Relaxed point defects in NiBi2O4 (P42/mbc)

Each is one defect in a periodic cell, named by the atoms that it adds and removes. Nearby atoms may have rearranged, and its site needn't be the most stable one. Unless it was free, the lattice is the bulk crystal's, which may come from another functional.

One Bi vacancy (Bi23Ni12O48, net moment 1 μB), relaxed in r2SCAN:
83
Lattice="0 8.4283 6.2064 8.4283 0 6.2064 0 0 -18.6193" pbc="T T T"
O 3.164 0.751 -15.668
O 1.692 2.932 -13.982
Ni 0.058 4.277 -13.982
O 3.519 1.117 -12.464
Bi 1.451 1.484 -12.483
Bi 5.401 2.742 -12.527
O 0.843 5.427 -12.454
Bi 2.889 5.411 -12.381
O 1.654 2.915 -10.945
Ni 0.061 4.249 -10.868
O 5.564 1.546 -10.81
O 2.957 6.798 -10.793
O 3.07 0.745 -9.353
Bi 7.167 1.491 -9.444
Bi 1.407 7.103 -9.424
Bi 2.93 2.795 -9.262
O 1.142 5.05 -9.275
Bi 5.647 5.566 -9.315
O 7.158 3.554 -9.212
O 1.439 2.748 -7.782
O 7.063 5.808 -7.786
Ni 4.26 8.411 -7.802
O 5.827 1.335 -7.737
O 2.638 7.146 -7.711
Bi 2.794 5.567 -6.318
O 5.006 7.264 -6.251
O 3.528 1.206 -6.238
Bi 5.715 2.786 -6.242
O 7.796 3.078 -6.24
O 0.743 5.392 -6.201
Bi 7.068 7.17 -6.182
Bi 1.473 1.418 -6.138
O 5.795 1.359 -4.699
O 1.595 2.901 -4.659
O 7.019 5.674 -4.683
Ni 4.23 8.374 -4.661
Ni 4.205 0.058 -4.623
O 2.864 6.808 -4.614
O 7.32 3.43 -3.156
Bi 5.548 5.516 -3.189
Bi 1.343 6.988 -3.166
O 5.349 7.574 -3.119
O 2.97 0.689 -2.987
Bi 7.022 1.383 -2.994
O 1.071 4.94 -3.005
Bi 2.483 2.736 -2.708
O 0.695 2.369 -1.797
O 5.488 1.606 -1.564
Ni 8.411 4.223 -1.564
Ni 4.243 8.415 -1.572
O 6.831 5.537 -1.507
O 2.683 7.046 -1.534
Bi 6.989 7.087 -0.096
O 7.686 3.075 0.012
O 0.767 5.305 0.007
Bi 2.824 5.666 0.025
O 4.925 7.266 0.046
O 3.555 0.786 0.123
Bi 5.649 2.857 0.148
O 5.834 1.276 1.47
O 2.622 7.143 1.497
Ni 8.426 4.266 1.561
O 7.024 5.81 1.587
O 0.799 2.522 1.762
Bi 2.598 2.783 2.69
O 1.079 4.961 2.936
O 7.069 3.515 3.045
Bi 5.578 5.685 3.116
Bi 7.341 1.469 3.166
Bi 1.426 7.085 3.229
O 5.321 7.761 3.189
O 3.033 6.691 4.539
O 7.047 5.829 4.602
Ni 8.264 4.2 4.698
O 5.984 1.218 4.779
Ni 4.174 8.398 4.751
Bi 7.185 7.133 6.24
O 5.106 7.241 6.302
O 7.348 3.505 6.371
Ni 4.302 8.358 7.728
Ni 8.347 4.235 7.782
O 7.176 5.821 7.883
O 5.249 7.635 9.219
